Relaxed structures from a DFT study of interstitial H near the interface of Al2O3 on 4H-SiC(0001)

They can include metastable forms and reference structures, such as a clean host or a free molecule. Learned potentials proposed many of the starting structures, and made any amorphous part.

A periodic cell (Al100C150H9O162Si150, net moment 1 μB), relaxed in HSE06:
571
Lattice="10.6706 11.0892 0 -11.5242 11.0892 0 0.2194 0.2714 24.2736" pbc="T T T"
C -3.358 11.877 0.129
C 7.739 11.877 0.127
C -0.782 3.074 0.227
C -3.794 3.738 0.218
C -4.622 6.648 0.23
C 0.426 8.2 0.211
C -5.522 9.619 0.188
C 5.576 9.619 0.188
C -1.208 14.163 0.227
C -4.22 14.827 0.219
C -7.252 15.519 0.184
C 3.845 15.519 0.184
C -5.049 17.736 0.231
C 0 19.289 0.21
C 0.046 0.082 0.292
C -7.678 7.509 0.281
C 3.42 7.509 0.282
C -2.43 8.904 0.258
C -8.52 10.472 0.276
C 2.578 10.471 0.277
C -0.381 11.171 0.293
C -6.36 12.598 0.323
C 4.737 12.599 0.324
C -2.856 19.993 0.256
C 2.204 2.328 0.375
C 1.28 5.228 0.37
C -1.647 5.97 0.432
C 1.779 13.417 0.375
C 0.854 16.317 0.37
C -2.074 17.059 0.432
Si -2.501 2.512 0.797
Si -6.368 6.183 0.773
Si 4.729 6.183 0.774
Si -4.214 8.392 0.798
Si 6.884 8.392 0.798
Si -5.049 11.346 0.811
Si 6.048 11.346 0.81
Si -2.927 13.601 0.797
Si 0.449 1.831 0.887
Si -3.376 5.44 0.909
Si 1.693 7.007 0.871
Si -7.187 9.202 0.908
Si 3.911 9.202 0.909
Si -10.234 9.891 0.888
Si 0.864 9.891 0.888
Si -2.107 10.672 0.861
Si 8.99 10.672 0.86
Si 0.023 12.921 0.887
Si -5.926 14.351 0.85
Si 5.171 14.351 0.851
Si -3.802 16.529 0.909
Si 1.267 18.096 0.87
Si 2.625 4.047 1.006
Si -1.193 7.692 0.992
Si -8.044 12.153 0.989
Si 3.053 12.153 0.99
Si 2.199 15.136 1.006
Si -1.62 18.781 0.992
Si -0.401 4.732 1.058
Si -0.827 15.821 1.058
C -2.505 2.514 2.728
C -6.37 6.218 2.709
C 4.728 6.218 2.71
C -4.199 8.431 2.717
C 6.899 8.431 2.717
C -5.063 11.378 2.729
C 6.034 11.379 2.729
C -2.932 13.604 2.728
C 0.483 1.796 2.78
C -3.373 5.464 2.793
C 1.742 6.96 2.777
C -1.224 7.699 2.846
C -7.215 9.199 2.781
C 3.882 9.198 2.782
C -10.191 9.918 2.778
C 0.907 9.918 2.779
C -2.082 10.66 2.758
C 9.015 10.66 2.757
C -8.059 12.14 2.832
C 3.038 12.14 2.833
C 0.057 12.886 2.781
C -5.929 14.352 2.754
C 5.168 14.352 2.755
C -3.799 16.553 2.793
C 1.315 18.05 2.776
C -1.65 18.788 2.846
C 2.609 4.018 2.851
C -0.387 4.734 2.888
C 2.183 15.108 2.851
C -0.813 15.823 2.888
Si -1.236 1.296 3.395
Si -2.109 4.227 3.434
Si -5.087 4.99 3.39
Si 3.039 5.753 3.417
Si -2.945 7.197 3.409
Si -5.919 7.941 3.36
Si 5.178 7.941 3.36
Si -8.918 8.684 3.413
Si 2.18 8.684 3.413
Si -0.805 9.434 3.42
Si -3.788 10.155 3.379
Si 7.309 10.155 3.379
Si -6.761 10.904 3.416
Si 4.337 10.904 3.416
Si -9.776 11.64 3.42
Si 1.322 11.64 3.421
Si -1.662 12.385 3.395
Si -4.639 13.11 3.367
Si 6.458 13.11 3.367
Si -7.619 13.872 3.437
Si 3.479 13.872 3.437
Si -2.535 15.316 3.435
Si -5.514 16.079 3.39
Si 2.613 16.842 3.417
Si -3.371 18.286 3.409
Si -1.232 20.523 3.419
Si 0.903 3.504 3.463
Si 0.054 6.472 3.463
Si 0.477 14.593 3.463
Si -0.373 17.561 3.463
C -1.233 1.296 5.295
C 0.907 3.503 5.337
C -2.096 4.239 5.319
C 3.04 5.737 5.309
C 0.053 6.466 5.337
C -2.944 7.205 5.3
C -5.925 7.943 5.269
C 5.173 7.943 5.27
C -8.914 8.681 5.305
C 2.184 8.681 5.305
C -0.803 9.433 5.306
C -3.792 10.156 5.278
C 7.305 10.156 5.279
C -6.775 10.901 5.301
C 4.322 10.901 5.302
C -9.77 11.639 5.307
C 1.328 11.639 5.308
C -1.659 12.385 5.295
C -4.646 13.114 5.275
C 6.451 13.113 5.275
C -7.627 13.862 5.318
C 3.471 13.862 5.319
C 0.481 14.593 5.337
C -2.522 15.329 5.319
C -5.509 16.081 5.288
C 5.588 16.081 5.288
C 2.613 16.827 5.309
C -0.374 17.556 5.337
C -3.371 18.294 5.3
C -1.23 20.523 5.306
Si 0.475 1.778 5.937
Si 2.616 4.008 5.938
Si -0.382 4.737 5.944
Si -3.374 5.481 5.923
Si 4.747 6.226 5.924
Si 1.76 6.96 5.945
Si -1.236 7.705 5.927
Si -4.224 8.437 5.917
Si 6.874 8.437 5.917
Si -7.203 9.174 5.921
Si 3.895 9.174 5.922
Si 0.905 9.913 5.931
Si -2.09 10.659 5.918
Si 9.008 10.659 5.918
Si -5.068 11.389 5.912
Si 6.029 11.389 5.913
Si -8.059 12.132 5.925
Si 3.038 12.133 5.926
Si 0.049 12.867 5.937
Si -2.949 13.606 5.927
Si 8.148 13.606 5.927
Si -5.915 14.355 5.919
Si 5.182 14.355 5.919
Si 2.189 15.097 5.938
Si -0.809 15.826 5.945
Si -3.801 16.57 5.924
Si 4.32 17.315 5.924
Si 1.333 18.049 5.946
Si -1.662 18.795 5.928
Si 0.478 21.002 5.931
C 0.48 1.776 7.819
C 2.616 4.003 7.822
C -0.381 4.736 7.825
C -3.363 5.488 7.804
C 4.748 6.225 7.813
C 1.759 6.95 7.828
C -1.234 7.708 7.803
C -4.227 8.437 7.804
C 6.87 8.437 7.804
C -7.208 9.176 7.815
C 3.889 9.176 7.816
C 0.909 9.905 7.814
C -2.091 10.66 7.802
C 9.005 10.66 7.803
C -5.078 11.386 7.797
C 6.019 11.386 7.798
C -8.06 12.134 7.806
C 3.038 12.134 7.808
C 0.054 12.865 7.819
C -2.953 13.608 7.814
C 8.144 13.607 7.814
C -5.912 14.359 7.805
C 5.185 14.359 7.806
C 2.189 15.093 7.823
C -0.807 15.825 7.826
C -3.79 16.577 7.805
C 4.321 17.314 7.812
C 1.332 18.04 7.828
C -1.661 18.797 7.804
C 0.482 20.994 7.814
Si -0.815 3.002 8.434
Si -1.659 5.988 8.442
Si 0.473 8.179 8.449
Si -2.522 8.933 8.435
Si 8.576 8.933 8.436
Si -8.487 10.414 8.449
Si -0.375 11.133 8.432
Si -3.385 11.879 8.437
Si 7.713 11.879 8.438
Si -6.347 12.63 8.421
Si 4.75 12.63 8.422
Si -9.332 13.366 8.444
Si 1.766 13.367 8.446
Si -1.242 14.092 8.434
Si -7.196 15.586 8.437
Si 3.901 15.587 8.438
Si -2.086 17.077 8.442
Si 0.046 19.268 8.45
Si -0.802 22.222 8.432
Si 1.329 5.225 8.459
Si -4.639 6.711 8.452
Si 3.464 7.452 8.453
Si -5.502 9.663 8.456
Si 5.596 9.663 8.457
Si 2.61 10.415 8.451
Si -4.211 14.868 8.455
Si 6.887 14.868 8.454
Si 0.902 16.314 8.46
Si -5.066 17.8 8.452
Si 3.038 18.541 8.453
C -0.828 2.988 10.312
C -1.642 6.005 10.312
C -4.633 6.707 10.335
C 3.454 7.446 10.349
C 0.481 8.165 10.341
C -2.527 8.941 10.311
C 8.57 8.94 10.313
C -0.37 11.118 10.314
C -3.408 11.873 10.331
C 7.689 11.873 10.334
C -6.348 12.643 10.291
C 4.75 12.644 10.293
C -1.255 14.077 10.312
C -7.196 15.579 10.331
C 3.902 15.58 10.331
C -2.069 17.094 10.313
C -5.061 17.796 10.336
C 3.027 18.536 10.349
C 0.055 19.255 10.342
C -0.798 22.207 10.314
C 1.326 5.207 10.363
C -5.514 9.656 10.361
C 5.584 9.656 10.362
C -8.489 10.427 10.353
C 2.609 10.428 10.355
C -9.327 13.371 10.352
C 1.771 13.373 10.355
C -4.201 14.89 10.37
C 6.897 14.891 10.369
C 0.9 16.296 10.365
Si 0.473 1.764 10.895
Si 2.625 4.005 10.941
Si -0.412 4.727 10.937
Si 4.762 6.221 10.938
Si 0.906 9.883 10.947
Si -2.101 10.658 10.901
Si 8.996 10.658 10.902
Si 0.046 12.853 10.896
Si -2.97 13.593 10.894
Si 8.127 13.594 10.895
Si -5.902 14.357 10.917
Si 5.198 14.359 10.915
Si 2.2 15.096 10.944
Si -0.84 15.816 10.938
Si 4.336 17.312 10.939
Si 0.479 20.973 10.948
Si -3.312 5.548 11.031
Si 1.751 6.923 10.963
Si -1.242 7.727 10.955
Si -4.224 8.424 10.992
Si 6.873 8.423 10.994
Si -7.222 9.169 10.953
Si 3.875 9.168 10.954
Si -5.123 11.385 10.973
Si 5.974 11.385 10.976
Si -8.035 12.158 10.952
Si 3.063 12.16 10.956
Si -3.739 16.637 11.03
Si 1.325 18.013 10.965
Si -1.668 18.816 10.956
H 0.497 1.717 12.37
H 4.731 6.192 12.429
H 0.07 12.806 12.371
H 4.307 17.285 12.429
O -0.528 4.66 12.519
O -2.022 10.737 12.534
O 9.074 10.737 12.536
O -0.957 15.749 12.519
O 2.78 4.018 12.62
O 1.833 6.877 12.626
O -1.352 7.904 12.607
O -4.187 8.291 12.589
O 6.912 8.289 12.592
O -7.347 9.262 12.604
O 3.751 9.261 12.605
O 0.886 9.683 12.59
O -5.349 11.438 12.602
O 5.745 11.434 12.604
O -7.891 12.25 12.629
O 3.21 12.255 12.634
O -3.086 13.526 12.556
O 8.01 13.531 12.558
O -5.911 14.28 12.589
O 5.193 14.288 12.587
O 2.361 15.114 12.625
O 1.409 17.968 12.627
O -1.777 18.993 12.608
O 0.46 20.775 12.591
O -3.101 5.72 12.658
O -3.53 16.811 12.657
Al -2.986 7.431 13.548
Al -6.85 10.833 13.473
Al 4.24 10.834 13.468
Al -7.502 13.986 13.545
Al 3.609 14.011 13.548
Al -3.409 18.515 13.547
Al -1.733 4.096 13.662
Al 2.007 8.49 13.666
Al -0.937 9.439 13.68
Al -1.962 12.132 13.745
Al 9.134 12.135 13.745
Al -4.616 13.446 13.743
Al 6.482 13.457 13.75
Al -2.16 15.18 13.662
Al 1.589 19.584 13.667
Al -1.362 20.529 13.682
Al 2.547 5.41 13.929
Al 2.126 16.513 13.931
O -0.77 2.613 14.135
O -1.195 13.7 14.134
O -0.627 11.116 14.407
O 10.468 11.118 14.41
O -3.353 3.776 14.582
O -2.399 8.906 14.611
O -8.377 10.143 14.593
O 2.715 10.142 14.594
O -3.568 12.115 14.598
O 7.529 12.119 14.599
O -6.382 13.03 14.627
O 4.72 13.061 14.634
O -3.781 14.86 14.575
O -2.823 19.987 14.614
O 3.915 4.363 14.723
O 2.872 7.078 14.722
O 3.509 15.49 14.726
O 2.448 18.177 14.723
O 0.476 8.785 14.77
O 0.054 19.883 14.773
Al -10.016 11.033 14.873
Al 1.08 11.039 14.875
O -9.509 12.749 14.885
O 1.589 12.751 14.89
O 1.261 4.543 14.955
O 0.841 15.635 14.956
Al 0.704 2.792 15.059
O -1.327 5.217 15.053
O -5.945 10.457 15.129
O 5.136 10.491 15.142
Al 0.278 13.884 15.059
O -1.752 16.297 15.055
O -3.462 6.822 15.236
O -3.889 17.901 15.238
H 5.332 6.275 15.478
Al -3.134 5.141 15.719
Al -3.559 16.212 15.728
Al -4.418 11.179 15.772
Al 6.682 11.192 15.78
Al 0.142 5.485 15.979
Al -0.283 16.573 15.981
Al -7.278 9.623 16.059
Al 3.807 9.633 16.065
Al -2.946 8.385 16.216
Al -6.784 12.484 16.244
Al 4.314 12.468 16.236
Al -3.37 19.476 16.221
Al -7.053 15.521 16.4
Al 4.014 15.481 16.413
Al 2.833 7.167 16.48
Al 2.409 18.257 16.48
O -0.141 2.395 16.64
O 0.967 6.895 16.612
Al 0.37 8.623 16.596
O -10.517 10.678 16.627
O 0.575 10.675 16.625
O -0.568 13.484 16.641
O 0.542 17.986 16.611
Al -0.052 19.715 16.601
O -6.574 8.012 16.826
O 4.521 8.035 16.835
O -8.79 8.889 16.844
O 2.3 8.887 16.841
O -5.26 15.444 16.765
O 5.8 15.466 16.758
O -3.732 10.015 16.892
O 7.364 10.019 16.893
O -5.124 12.464 16.892
O 5.972 12.478 16.893
O -7.626 11.132 17.016
O 3.459 11.133 17.027
O -7.456 13.887 17.137
O 3.621 13.863 17.131
O -1.393 8.463 17.152
O -1.818 19.554 17.154
O -2.21 5.071 17.318
O 3.249 5.546 17.267
O -2.619 16.165 17.322
O 2.825 16.627 17.262
Al 0.237 0.951 17.569
O 0.348 4.709 17.637
Al -0.196 12.038 17.568
O -0.069 15.794 17.638
O -3.808 7.451 17.712
Al -4.671 14.018 17.71
Al 6.422 14.041 17.696
O -4.235 18.541 17.711
Al -1.058 3.574 17.755
Al -1.479 14.663 17.759
Al -9.172 10.449 17.852
Al 1.912 10.441 17.86
O -2.987 13.72 18.098
O 8.103 13.723 18.093
Al -5.471 7.787 18.201
Al 5.628 7.791 18.208
Al 1.881 5.171 18.415
Al -2.461 6.481 18.36
O -9.672 12.194 18.378
O 1.413 12.185 18.387
Al 1.461 16.254 18.417
Al -2.883 17.573 18.361
O -1.442 11.228 18.545
O 9.659 11.232 18.546
O 0.58 9.067 18.63
Al -8.24 13.214 18.57
Al 2.852 13.194 18.572
O 0.155 20.155 18.628
Al -3.969 10.316 18.678
Al 7.129 10.318 18.682
O -5.549 9.487 18.889
O 5.552 9.487 18.897
Al -1.2 9.07 18.975
Al -1.623 20.162 18.98
O -0.463 2.621 19.238
O 2.376 3.559 19.205
O -0.887 13.707 19.241
O 1.955 14.639 19.205
O -8.394 9.992 19.342
O 2.703 9.986 19.345
O -1.283 7.242 19.422
Al -2.372 12.55 19.404
Al 8.724 12.553 19.402
O -5.36 14.55 19.37
O 5.735 14.554 19.363
O -1.707 18.333 19.424
O -5.738 6.464 19.517
O 5.361 6.464 19.516
O -4.151 11.904 19.546
O 6.948 11.905 19.55
O -6.923 12.281 19.482
O 4.173 12.276 19.485
O -2.904 9.309 19.615
O 8.195 9.309 19.615
O 1.694 6.433 19.686
Al -6.787 10.471 19.676
Al 4.308 10.467 19.679
O 1.273 17.52 19.684
O -2.967 5.517 19.767
Al 1.78 8.42 19.843
O -3.393 16.608 19.766
Al 1.356 19.513 19.84
Al -4.624 5.121 19.948
Al -5.048 16.209 19.948
Al 1.013 2.839 20.119
Al 0.59 13.925 20.121
Al -5.613 13.144 20.464
Al 5.488 13.144 20.458
O -7.722 8.127 20.619
O 3.374 8.123 20.621
Al -1.671 6.295 20.926
Al -2.097 17.384 20.927
O -0.891 9.699 20.972
O -1.317 20.789 20.968
Al -6.671 6.891 21.062
Al 4.427 6.888 21.063
O -10.01 12.459 21.053
O 1.09 12.457 21.057
O 0.679 4.179 21.2
O -1.91 12.247 21.207
O 9.187 12.248 21.206
O 0.255 15.267 21.199
Al 1.503 5.811 21.43
Al -2.584 9.191 21.415
Al 8.515 9.191 21.415
O -6.589 10.325 21.441
O 4.506 10.322 21.443
Al 1.078 16.9 21.43
O 1.368 9.092 21.527
Al -0.373 11.353 21.503
Al 10.723 11.354 21.502
O 0.942 20.182 21.525
O 3.422 5.47 21.611
O -7.109 13.643 21.615
O 3.992 13.645 21.615
O 2.997 16.561 21.611
O -0.077 6.846 21.735
O -2.82 7.402 21.715
O -0.501 17.934 21.735
O -3.245 18.491 21.716
O -4.651 5.149 21.785
O -4.322 13.429 21.796
O 6.775 13.431 21.793
O -5.076 16.237 21.785
O -5.372 7.875 21.86
O 5.726 7.873 21.861
O -1.852 4.698 22.019
Al -8.072 9.33 22.049
O -3.836 10.36 21.973
O 7.262 10.359 21.973
O -2.278 15.787 22.018
Al 3.025 9.328 22.051
Al -8.545 12.531 22.138
Al 2.558 12.532 22.139
Al -3.269 12.031 22.387
Al 7.827 12.032 22.384
Al -3.441 3.959 22.525
Al -0.013 8.531 22.53
Al -5.351 9.594 22.496
Al 5.746 9.592 22.496
Al -3.867 15.047 22.525
Al -0.437 19.619 22.531
Al -4.213 6.786 22.575
Al -7.587 15.153 22.628
Al 3.513 15.154 22.627
Al -4.639 17.874 22.576
Al -0.26 4.218 22.743
Al -0.685 15.307 22.742
O -8.339 10.963 23.049
O -7.566 8.059 23.144
O 3.532 8.058 23.146
O -1.745 9.143 23.134
O 2.758 10.962 23.051
O -2.169 20.233 23.133
O 2.607 2.815 23.194
O 1.224 5.265 23.231
O -11.141 11.435 23.153
O -0.044 11.432 23.154
O 2.184 13.904 23.195
O 0.798 16.353 23.23
H -6.166 12.864 23.503
H 4.931 12.866 23.504
H -1.376 6.288 23.618
H -1.803 17.378 23.618
